Relaxed structures from a DFT study of an O vacancy near the interface of amorphous Al2O3 on amorphous InGa3Zn2O8

They can include metastable forms and reference structures, such as a clean host or a free molecule. Learned potentials proposed many of the starting structures, and made any amorphous part.

A periodic cell (Al52Ga30In10O157Zn20, charge +2), relaxed in HSE06:
269
Lattice="11 0 0 0 11 0 0 0 25.3497" pbc="T T T"
O 7.886 9.353 0.207
O 0.264 9.885 0.287
In 2.492 3.918 0.406
Zn 7.585 0.301 0.609
Ga 8 3.717 0.604
Zn 3.571 0.688 0.71
O 5.63 7.251 0.77
Ga 5.506 5.376 0.864
Ga 3.335 7.358 1.028
Ga 9.58 9.049 0.972
O 3.66 5.494 1.068
O 6.117 3.112 1.204
O 8.863 5.302 1.166
In 10.901 6.12 1.214
O 1.446 7.689 1.196
O 3.036 2.348 1.662
O 8.983 2.66 1.745
Zn 10.912 2.862 1.665
O 3.288 10.07 1.704
O 0.394 0.975 1.776
Zn 1.432 9.717 1.905
O 6.344 0.284 2.125
O 9.015 10.496 2.145
O 0.763 4.46 2.305
O 9.846 7.699 2.323
Ga 6.106 1.991 2.647
O 5.966 5.484 2.717
Zn 8.262 6.294 2.799
O 3.907 7.799 2.763
O 7.265 7.938 3.11
Ga 10.297 0.363 3.151
Ga 5.607 7.267 3.278
Ga 2.849 2.005 3.44
Ga 3.854 9.837 3.432
In 7.313 9.952 3.441
Zn 8.788 3.488 3.461
O 0.364 9.794 3.588
O 4.692 2.485 3.826
Zn 4.81 4.526 3.882
O 0.988 6.7 3.891
Ga 10.723 8.02 3.938
O 7.266 2.328 4.035
O 2.85 0.323 4.064
Ga 1.291 4.801 4.056
O 10.005 1.8 4.329
O 8.709 5.148 4.32
Zn 2.829 7.114 4.359
O 5.436 9.759 4.352
O 1.777 2.94 4.544
O 3.139 5.173 4.646
O 8.634 10.605 4.948
O 2.989 8.912 5.022
O 5.144 7.205 5.113
Zn 1.614 10.306 5.094
Ga 8.325 1.42 5.304
Ga 5.546 2.409 5.542
O 5.932 4.228 5.586
O 10.049 7.966 5.611
O 0.558 4.681 5.803
Zn 10.704 2.919 5.906
Ga 4.667 8.85 5.944
O 6.68 1.13 6.228
In 7.82 4.962 6.225
Zn 4.844 5.831 6.37
O 8.776 2.827 6.517
In 2.478 3.842 6.485
Zn 10.785 6.31 6.587
O 4.077 2.411 6.697
In 9.09 9.477 6.679
O 0.642 10.287 6.702
O 4.577 10.424 6.99
O 7.084 9.104 7.224
O 0.98 2.48 7.445
O 9.217 5.707 7.466
O 1.363 7.049 7.477
Ga 6.343 10.764 7.475
O 6.337 5.972 7.62
Zn 1.535 0.627 7.71
O 3.67 5.06 7.705
O 4.257 8.024 7.75
Ga 0.899 8.748 7.772
O 8.796 0.206 8.07
Ga 4.441 1.89 8.412
O 10.135 8.807 8.406
In 8.013 2.198 8.469
Zn 2.942 6.696 8.627
Ga 3.88 9.748 8.641
O 6.11 1.149 8.751
In 6.19 7.771 8.768
O 3.14 0.707 8.855
Ga 5.459 4.799 8.915
O 2.077 9.435 8.966
O 7.136 3.975 9.077
Ga 0.376 2.735 9.214
Zn 8.802 5.115 9.233
O 9.646 3.195 9.503
O 4.498 3.268 9.624
O 5.511 9.682 9.602
O 0.248 0.866 9.691
O 1.646 3.941 9.805
Ga 9.516 7.861 9.833
Ga 9.577 10.954 9.754
O 4.913 6.271 9.933
O 7.813 7.222 9.944
Zn 1.917 0.023 10.32
O 10.176 6.237 10.292
Zn 6.27 0.247 10.588
O 8.212 1.006 10.569
O 2.328 6.897 10.697
Ga 3.112 3.334 10.806
O 9.769 9.452 10.889
In 0.834 5.42 11.102
O 2.996 9.852 11.369
O 2.45 1.763 11.525
In 9.11 2.627 11.617
Zn 7.711 6.317 11.737
Ga 4.298 6.415 11.688
O 10.988 3.537 11.921
Ga 2.22 8.338 11.914
O 3.546 4.663 12.026
O 5.32 1.048 12.099
O 8.197 4.48 12.165
O 5.961 6.965 12.394
Zn 3.641 0.234 12.533
Ga 9.8 9.069 12.696
O 10.274 1.196 12.827
Ga 1.058 1.607 12.776
O 8.418 7.87 12.927
O 0.602 8.32 12.922
O 3.437 7.489 13.051
O 0.693 5.609 13.207
Ga 6.183 1.883 13.441
O 1.903 0.107 13.514
Ga 6.659 8.28 13.514
O 8.022 2.143 13.649
Al 0.054 4.052 13.62
O 5.997 3.691 13.749
Zn 4.142 4.221 13.762
O 6.569 10.067 13.835
Al 7.836 4.103 13.853
O 1.283 2.878 14.069
Al 0.736 7.021 14.164
O 9.712 10.085 14.23
Ga 9.434 1.023 14.553
O 9.583 4.054 14.588
O 7.528 5.625 14.817
Al 3.681 7.516 14.876
O 4.221 5.754 15.065
O 10.318 7.284 15.136
O 3.315 9.342 15.116
Al 1.96 10.512 15.126
O 5.567 1.395 15.171
O 5.823 7.661 15.155
O 2.04 6.777 15.275
Al 6.529 10.885 15.36
O 3.329 3.452 15.503
Al 5.91 5.848 15.649
Al 9.963 9.004 15.573
Al 8.809 6.513 15.737
Al 1.466 2.524 15.827
O 10.567 1.91 15.918
Al 2.572 5.133 15.89
O 8.149 0.377 15.957
O 2.295 0.961 16.055
O 8.417 8.286 16.146
O 0.568 9.703 16.114
Al 4.867 2.776 16.161
O 0.894 4.271 16.159
Al 9.928 3.607 16.38
O 5.876 4.204 16.531
O 5.791 9.831 16.554
Al 4.117 9.404 16.713
Al 6.723 8.279 16.753
O 8.188 2.92 16.916
O 9.122 5.226 16.936
O 3.939 7.707 16.987
O 6.841 6.439 17.171
Al 7.434 4.468 17.353
Al 8.065 1.272 17.51
O 2.692 5.354 17.625
O 4.425 2.02 17.659
O 2.996 10.27 17.666
O 1.634 2.509 17.824
Al 1.323 9.746 17.758
Al 2.838 1.121 17.894
O 10.437 3.507 18.222
Al 1.294 4.327 18.234
Al 2.816 7.032 18.152
O 1.252 8.086 18.26
O 6.631 0.661 18.356
O 6.97 8.572 18.493
O 0.784 0.138 18.626
Al 0.017 1.83 18.563
O 0.287 5.733 18.635
O 9.327 1.116 18.754
Al 9.607 5.067 18.927
Al 7.369 6.867 18.951
O 9.154 6.967 19.037
O 7.694 4.818 19.084
Al 5.217 1.611 19.223
Al 10.891 7.319 19.166
Al 6.444 10.086 19.364
O 3.415 0.983 19.632
O 4.806 9.334 19.659
O 3.462 6.874 19.764
O 2.023 4.251 20.018
O 5.998 6.376 19.988
O 6.102 2.862 20.196
O 0.534 1.909 20.292
Al 9.06 0.513 20.39
O 7.875 10.248 20.409
Al 0.988 0.124 20.51
Al 6.236 4.654 20.513
O 5.598 0.44 20.576
Al 4.993 7.81 20.618
O 2.154 9.751 20.594
O 9.949 4.841 20.684
Al 3.859 10.518 20.655
Al 3.062 5.501 20.781
O 0.311 7.498 20.82
O 10.363 10.519 20.943
Al 1.479 3.048 21.2
O 4.482 4.611 21.38
Al 6.556 1.534 21.611
Al 0.292 5.819 21.64
Al 1.872 8.189 21.603
O 6.391 8.341 21.617
O 8.405 1.668 21.665
O 3.712 8.221 21.907
O 7.286 4.934 22.023
O 2.005 6.284 21.96
Al 7.553 9.522 22.001
Al 9.019 4.657 22.139
O 2.818 2.451 22.244
O 1.096 0.406 22.303
O 0.69 4.082 22.373
O 3.935 10.92 22.507
Al 4.243 3.415 22.677
Al 10.681 10.21 22.7
O 9.91 6.064 22.843
O 9.118 9.091 22.79
O 6.858 10.996 22.817
O 5.77 2.519 22.86
Al 2.549 0.851 23.063
O 0.875 8.84 23.076
Al 6.602 5.782 23.45
Al 8.853 1.752 23.451
O 9.383 3.498 23.476
O 5.005 6.317 23.525
Al 4.248 7.853 23.516
Al 9.291 7.526 23.596
Al 5.314 10.733 23.614
O 10.06 0.526 23.931
Al 0.082 3.901 23.989
O 7.629 7.1 24.048
O 5.399 9.079 24.181
O 4.111 3.452 24.448
O 2.149 0.597 24.722
Al 5.769 2.573 24.74
O 2.91 8.006 24.651
O 7.668 1.971 24.791
O 6.64 4.6 24.82
Al 1.096 8.384 24.815
O 5.166 0.872 24.941
O 0.886 5.111 24.975
O 10.312 7.683 25.02
O 0.474 2.577 25.068
Al 6.65 8.208 25.084
Al 0.448 0.739 25.266

A periodic cell (Al52Ga30In10O157Zn20, charge +1, net moment 1 μB), relaxed in HSE06:
269
Lattice="11 0 0 0 11 0 0 0 25.3497" pbc="T T T"
O 7.865 9.351 0.235
Ga 8.339 3.917 0.278
O 0.29 9.901 0.289
In 2.531 3.895 0.414
Zn 7.493 0.282 0.629
Zn 3.613 0.684 0.701
O 5.607 7.179 0.707
Ga 5.539 5.231 0.948
Ga 9.588 9.085 0.941
Ga 3.448 7.327 0.998
O 3.686 5.458 1.138
O 8.959 5.481 1.118
O 5.808 3.19 1.198
In 10.988 6.187 1.244
O 1.522 7.714 1.196
O 9.007 2.848 1.623
O 2.991 2.309 1.683
Zn 10.952 2.882 1.693
O 0.371 0.997 1.765
O 3.298 10.114 1.752
Zn 1.456 9.69 1.903
O 8.999 10.535 2.14
O 6.29 0.347 2.169
O 0.765 4.49 2.342
O 9.883 7.783 2.331
Ga 6.056 2.086 2.608
O 6.008 5.508 2.777
Zn 8.312 6.4 2.758
O 3.95 7.816 2.757
Ga 10.296 0.377 3.142
O 7.261 7.998 3.077
Zn 8.702 3.64 3.314
Ga 5.632 7.283 3.311
In 7.304 10.007 3.441
Ga 2.838 2.019 3.463
Ga 3.875 9.883 3.46
O 0.386 9.835 3.597
O 7.284 2.418 3.944
O 4.669 2.535 3.855
Zn 4.791 4.567 3.893
O 0.974 6.736 3.896
Ga 10.727 8.075 3.958
O 2.889 0.359 4.142
Ga 1.284 4.832 4.079
O 10.012 1.834 4.286
O 8.709 5.234 4.294
Zn 2.828 7.14 4.297
O 5.447 9.77 4.388
O 1.77 2.963 4.574
O 3.127 5.212 4.667
O 8.628 10.664 4.943
O 2.987 8.918 5.017
O 5.172 7.219 5.139
Zn 1.623 10.327 5.108
Ga 8.318 1.504 5.218
Ga 5.495 2.447 5.557
O 5.922 4.251 5.608
O 10.056 8.018 5.633
O 0.544 4.708 5.82
Zn 10.711 2.924 5.858
Ga 4.648 8.85 5.954
O 6.666 1.17 6.152
In 7.819 4.99 6.192
Zn 4.829 5.849 6.389
O 8.765 2.866 6.483
In 2.455 3.864 6.51
Zn 10.77 6.339 6.595
O 4.054 2.431 6.729
In 9.105 9.55 6.681
O 0.641 10.303 6.713
O 4.558 10.435 6.991
O 7.097 9.157 7.237
O 0.964 2.49 7.443
Ga 6.327 10.808 7.389
O 9.193 5.739 7.457
O 1.34 7.063 7.513
O 6.329 5.995 7.636
Zn 1.538 0.643 7.724
O 3.657 5.076 7.721
O 4.248 8.039 7.755
Ga 0.887 8.766 7.789
O 8.842 0.256 8.058
Ga 4.444 1.903 8.436
In 8.025 2.217 8.44
O 10.125 8.855 8.434
O 6.12 1.149 8.711
Zn 2.931 6.71 8.656
Ga 3.881 9.763 8.654
In 6.187 7.799 8.77
O 3.144 0.719 8.876
Ga 5.454 4.815 8.922
O 2.076 9.454 8.969
O 7.126 3.978 9.075
Ga 0.367 2.74 9.214
Zn 8.787 5.129 9.219
O 9.638 3.207 9.496
O 4.497 3.279 9.645
O 5.482 9.673 9.642
O 0.252 0.874 9.697
O 1.635 3.94 9.816
Ga 9.511 7.878 9.848
Ga 9.585 10.951 9.752
O 4.886 6.283 9.936
O 7.806 7.242 9.944
Zn 1.915 0.027 10.338
O 10.165 6.244 10.283
Zn 6.279 0.239 10.569
O 8.209 0.998 10.556
O 2.296 6.896 10.71
Ga 3.098 3.329 10.819
O 9.771 9.458 10.915
In 0.81 5.418 11.12
O 2.973 9.841 11.389
O 2.442 1.756 11.54
In 9.103 2.616 11.612
Zn 7.716 6.313 11.728
Ga 4.293 6.403 11.699
O 10.968 3.539 11.926
Ga 2.207 8.325 11.941
O 3.527 4.66 12.036
O 5.31 1.051 12.069
O 8.195 4.479 12.149
O 5.961 6.934 12.387
Zn 3.649 0.215 12.545
Ga 9.798 9.059 12.726
O 10.272 1.168 12.813
Ga 1.059 1.58 12.801
O 8.411 7.859 12.922
O 0.593 8.303 12.951
O 3.439 7.475 13.058
O 0.659 5.607 13.229
Ga 6.169 1.891 13.412
O 1.914 0.091 13.538
Ga 6.647 8.252 13.508
O 8.011 2.139 13.611
Al 0.035 4.039 13.631
O 5.985 3.695 13.717
Al 7.825 4.103 13.836
Zn 4.12 4.207 13.773
O 6.515 10.041 13.786
O 1.277 2.875 14.069
Al 0.716 7.011 14.204
O 9.71 10.061 14.265
Ga 9.418 0.998 14.536
O 9.559 4.038 14.589
O 7.513 5.62 14.8
Al 3.688 7.495 14.887
O 5.526 1.383 15.126
O 4.207 5.727 15.076
O 5.79 7.635 15.133
O 3.305 9.309 15.138
O 10.305 7.272 15.187
Al 1.963 10.492 15.157
O 2.039 6.753 15.288
Al 6.473 10.859 15.312
O 3.312 3.436 15.508
Al 5.899 5.822 15.641
Al 9.943 8.996 15.643
Al 1.441 2.499 15.834
Al 8.782 6.494 15.75
O 8.088 0.368 15.881
O 10.552 1.895 15.869
Al 2.553 5.107 15.911
O 2.307 0.958 16.055
O 8.36 8.262 16.114
O 0.579 9.682 16.119
Al 4.845 2.747 16.154
O 0.869 4.243 16.178
Al 9.901 3.571 16.391
O 5.872 4.168 16.502
O 5.758 9.813 16.521
Al 6.677 8.259 16.743
Al 4.094 9.378 16.747
O 8.17 2.874 16.935
O 9.081 5.185 16.934
O 3.975 7.672 17.007
O 6.802 6.418 17.162
Al 7.409 4.422 17.359
Al 8.04 1.208 17.46
O 2.674 5.311 17.648
O 4.435 2.001 17.661
O 2.951 10.251 17.665
O 1.61 2.468 17.837
Al 1.279 9.672 17.788
Al 2.854 1.101 17.9
O 10.391 3.445 18.24
Al 2.851 6.987 18.171
O 6.621 0.614 18.326
Al 1.252 4.303 18.262
O 1.329 8.003 18.255
O 9.407 0.844 18.517
O 6.943 8.556 18.477
Al 10.999 1.781 18.594
O 0.225 5.706 18.637
O 0.784 0.076 18.682
Al 7.337 6.845 18.942
Al 9.561 5.037 18.965
O 7.63 4.804 19.077
O 9.105 6.908 19.06
Al 10.85 7.344 19.118
Al 5.26 1.577 19.226
Al 6.452 10.064 19.415
Al 9.525 10.351 19.483
O 3.485 0.954 19.636
O 4.789 9.342 19.637
O 3.473 6.834 19.788
O 1.964 4.227 20.049
O 6.011 6.413 20.05
O 6.105 2.88 20.174
O 0.572 1.861 20.291
O 8.013 10.145 20.289
Al 6.221 4.674 20.539
Al 1.047 0.111 20.554
O 5.742 0.445 20.603
Al 4.985 7.828 20.634
O 2.198 9.739 20.622
O 9.871 4.746 20.701
Al 3.886 10.502 20.669
Al 3.017 5.476 20.802
O 0.275 7.459 20.796
O 10.486 10.345 20.907
Al 1.422 3.022 21.237
O 4.452 4.587 21.366
Al 6.688 1.705 21.57
Al 0.164 5.77 21.63
Al 1.842 8.142 21.598
O 6.364 8.549 21.564
O 3.691 8.186 21.905
Al 7.664 9.592 21.947
O 8.362 2.374 21.968
O 7.272 4.905 22.032
O 1.918 6.213 21.967
Al 8.936 4.225 22.123
O 1.097 0.393 22.336
O 2.783 2.444 22.259
O 0.513 3.965 22.397
O 3.991 10.932 22.488
Al 4.228 3.393 22.662
Al 10.693 10.193 22.699
O 7.081 0.123 22.783
O 9.16 9.062 22.789
O 5.717 2.474 22.859
O 9.871 5.949 22.872
Al 2.577 0.828 23.069
O 0.902 8.826 23.075
Al 6.648 5.774 23.45
O 5.071 6.367 23.435
Al 4.299 7.894 23.501
Al 5.445 10.801 23.527
Al 8.765 1.732 23.583
Al 9.329 7.456 23.58
O 10.059 0.552 23.947
O 9.339 3.588 23.938
O 7.653 7.108 24.042
Al 0.109 3.97 24.077
O 5.472 9.132 24.134
O 4.111 3.485 24.423
O 2.18 0.566 24.726
O 2.97 8.018 24.651
Al 5.764 2.589 24.763
O 6.716 4.591 24.829
Al 1.141 8.39 24.81
O 5.189 0.855 24.917
O 7.581 1.941 24.887
O 0.971 5.166 25.006
O 10.349 7.707 25.008
O 0.604 2.616 25.097
Al 6.655 8.188 25.069
Al 0.481 0.765 25.266

A periodic cell (Al52Ga30In10O157Zn20), relaxed in HSE06:
269
Lattice="11 0 0 0 11 0 0 0 25.3497" pbc="T T T"
Ga 8.374 3.933 0.226
O 7.87 9.362 0.231
O 0.285 9.906 0.284
In 2.536 3.897 0.4
Zn 7.539 0.305 0.695
Zn 3.604 0.684 0.675
O 5.618 7.192 0.715
Ga 5.545 5.237 0.945
Ga 9.589 9.086 0.928
Ga 3.447 7.333 0.982
O 3.69 5.465 1.121
O 8.954 5.487 1.148
O 5.797 3.183 1.197
In 10.983 6.193 1.236
O 1.52 7.719 1.18
O 8.985 2.855 1.603
O 0.351 1.001 1.741
O 2.981 2.308 1.671
Zn 10.933 2.886 1.66
O 3.291 10.126 1.746
Zn 1.449 9.697 1.89
O 8.986 10.542 2.145
O 6.284 0.35 2.188
O 0.744 4.487 2.343
O 9.88 7.798 2.327
Ga 6.049 2.094 2.613
O 3.937 7.82 2.749
O 5.993 5.51 2.78
Zn 8.312 6.411 2.771
Ga 10.295 0.389 3.132
O 7.254 7.999 3.101
Zn 8.681 3.666 3.283
Ga 5.618 7.287 3.307
Ga 2.829 2.023 3.452
Ga 3.859 9.884 3.456
In 7.293 10.006 3.466
O 0.38 9.844 3.591
O 7.282 2.435 3.943
O 4.657 2.541 3.855
Zn 4.779 4.576 3.903
O 0.958 6.737 3.889
Ga 10.718 8.085 3.957
O 2.875 0.363 4.137
Ga 1.266 4.828 4.075
O 10.005 1.829 4.29
O 8.689 5.234 4.308
Zn 2.812 7.14 4.291
O 5.427 9.759 4.388
O 1.764 2.962 4.57
O 3.108 5.213 4.665
O 2.964 8.921 5.011
O 8.616 10.666 4.958
O 5.14 7.214 5.136
Zn 1.608 10.341 5.113
Ga 8.305 1.509 5.217
Ga 5.479 2.45 5.561
O 5.902 4.254 5.618
O 10.034 8.018 5.627
O 0.525 4.701 5.815
Zn 10.694 2.918 5.865
Ga 4.621 8.844 5.957
O 6.643 1.159 6.129
In 7.801 4.976 6.21
Zn 4.803 5.86 6.407
O 8.752 2.849 6.502
In 2.439 3.863 6.51
Zn 10.748 6.338 6.589
O 4.041 2.436 6.732
In 9.104 9.557 6.7
O 0.603 10.295 6.704
O 4.54 10.431 6.984
O 7.087 9.165 7.233
O 0.955 2.483 7.447
Ga 6.307 10.81 7.384
O 9.187 5.716 7.466
O 1.336 7.058 7.476
O 6.306 6.004 7.646
O 3.629 5.079 7.73
Zn 1.495 0.616 7.759
O 4.225 8.035 7.764
Ga 0.869 8.751 7.779
O 8.85 0.249 8.09
Ga 4.431 1.91 8.441
O 10.117 8.816 8.437
In 8.031 2.211 8.483
O 6.112 1.156 8.703
Zn 2.881 6.694 8.696
Ga 3.862 9.767 8.653
In 6.171 7.811 8.775
O 3.139 0.719 8.87
Ga 5.438 4.821 8.934
O 2.049 9.482 8.938
O 7.116 3.984 9.054
Ga 0.366 2.74 9.218
Zn 8.776 5.127 9.238
O 9.646 3.216 9.533
O 4.479 3.285 9.649
O 5.474 9.689 9.627
O 0.255 0.872 9.694
Ga 9.581 10.964 9.796
O 1.607 3.941 9.855
O 7.786 7.277 9.949
Ga 9.5 7.89 9.882
O 4.861 6.286 9.955
O 10.098 6.235 10.343
Zn 1.928 0.034 10.355
Zn 6.274 0.246 10.571
O 8.205 1.026 10.569
O 2.17 6.885 10.664
Ga 3.081 3.329 10.836
O 9.777 9.468 10.943
In 0.742 5.391 11.194
O 2.979 9.804 11.361
O 2.439 1.731 11.519
In 9.147 2.623 11.672
Zn 7.783 6.317 11.735
Ga 4.379 6.367 11.747
Ga 2.199 8.283 11.908
O 3.558 4.647 12.046
O 5.308 1.022 12.08
O 10.973 3.556 12.062
O 8.169 4.464 12.134
O 6.026 6.928 12.396
Zn 3.662 0.153 12.56
O 10.285 1.093 12.797
Ga 1.066 1.532 12.799
Ga 9.832 9.08 12.778
O 8.455 7.856 12.931
O 3.47 7.461 13.01
O 0.608 8.309 12.961
O 0.697 5.627 13.289
Ga 6.181 1.865 13.419
O 1.944 0.05 13.538
Ga 6.699 8.247 13.53
O 8.025 2.115 13.61
O 5.989 3.671 13.7
Al 0.145 4.056 13.832
Zn 4.114 4.147 13.788
Al 7.822 4.098 13.828
O 6.544 10.038 13.796
O 1.373 2.794 14.04
Al 0.722 7.049 14.248
O 9.709 10.043 14.336
Ga 9.435 0.972 14.55
O 9.53 4.037 14.586
O 7.495 5.614 14.79
Al 3.732 7.501 14.851
O 4.201 5.71 15.046
O 5.527 1.368 15.131
O 5.772 7.618 15.104
O 3.353 9.304 15.117
O 10.314 7.286 15.241
Al 1.994 10.478 15.178
O 2.08 6.812 15.29
Al 6.485 10.851 15.329
O 3.313 3.436 15.53
Al 5.885 5.796 15.637
Al 8.777 6.491 15.727
Al 1.494 2.517 15.822
Al 9.94 9.005 15.772
O 8.094 0.371 15.895
O 10.559 1.919 15.85
O 0.83 4.296 15.873
Al 2.532 5.133 15.872
O 2.306 0.957 16.069
O 8.302 8.233 16.076
O 0.623 9.68 16.094
Al 4.826 2.711 16.18
Al 9.871 3.578 16.376
O 5.866 4.135 16.497
O 5.757 9.805 16.521
Al 6.63 8.229 16.735
Al 4.092 9.361 16.747
O 9.054 5.192 16.927
O 8.178 2.868 16.967
O 4.063 7.647 17.012
O 6.757 6.391 17.167
Al 7.396 4.415 17.366
Al 8.084 1.194 17.48
O 2.624 5.312 17.615
O 4.394 1.954 17.67
O 2.938 10.202 17.655
O 1.624 2.586 17.779
Al 1.197 9.653 17.818
Al 2.765 1.046 17.931
O 10.415 3.493 18.206
Al 2.899 6.983 18.152
O 1.425 7.976 18.231
O 6.637 0.623 18.32
Al 1.267 4.347 18.373
O 9.478 0.803 18.491
O 6.921 8.544 18.46
O 1 0.245 18.61
Al 0.006 1.82 18.564
O 0.214 5.752 18.65
Al 7.334 6.847 18.926
Al 9.559 5.078 18.974
Al 10.826 7.467 19.036
O 7.607 4.803 19.082
O 9.081 6.889 19.082
Al 5.244 1.56 19.21
Al 9.611 10.164 19.337
Al 6.492 10.078 19.392
O 3.507 0.945 19.671
O 4.823 9.377 19.651
O 3.532 6.821 19.772
O 6.064 2.927 20.129
O 1.989 4.259 20.085
O 6.044 6.451 20.084
O 8.076 10.079 20.219
O 0.578 1.926 20.267
Al 1.063 0.172 20.509
Al 6.236 4.714 20.527
O 5.835 0.481 20.62
Al 5.007 7.855 20.632
O 2.182 9.756 20.602
O 9.87 4.715 20.699
O 0.282 7.492 20.741
Al 3.863 10.477 20.674
Al 3.041 5.515 20.829
O 10.507 10.398 20.833
Al 1.42 3.046 21.262
O 4.468 4.614 21.391
Al 6.677 1.833 21.476
Al 0.152 5.816 21.571
Al 1.823 8.161 21.56
O 6.351 8.603 21.604
O 3.69 8.216 21.882
Al 7.721 9.581 21.879
O 8.345 2.363 21.981
O 7.273 4.894 22.034
O 1.913 6.257 21.952
Al 8.953 4.22 22.157
O 1.116 0.426 22.298
O 2.793 2.459 22.263
O 0.526 4.002 22.405
O 4.018 10.94 22.476
Al 10.719 10.198 22.617
Al 4.238 3.4 22.66
O 9.194 9.06 22.733
O 7.212 0.106 22.849
O 5.723 2.462 22.842
O 9.882 6.028 22.8
Al 2.592 0.833 23.053
O 0.917 8.851 23.054
Al 6.658 5.781 23.446
O 5.09 6.408 23.433
Al 8.534 1.369 23.464
Al 4.303 7.929 23.482
Al 5.483 10.814 23.508
Al 9.337 7.48 23.554
O 10.036 0.49 23.89
O 9.33 3.766 23.946
O 7.665 7.118 24.039
Al 0.092 3.981 24.073
O 5.473 9.157 24.141
O 4.125 3.492 24.418
O 2.974 8.035 24.638
O 2.167 0.564 24.704
Al 5.776 2.592 24.765
O 6.705 4.594 24.83
Al 1.139 8.403 24.788
O 5.182 0.865 24.892
O 7.589 1.911 24.868
O 0.978 5.159 25.016
O 10.351 7.715 24.994
O 0.576 2.606 25.072
Al 6.658 8.198 25.058
Al 0.455 0.763 25.226
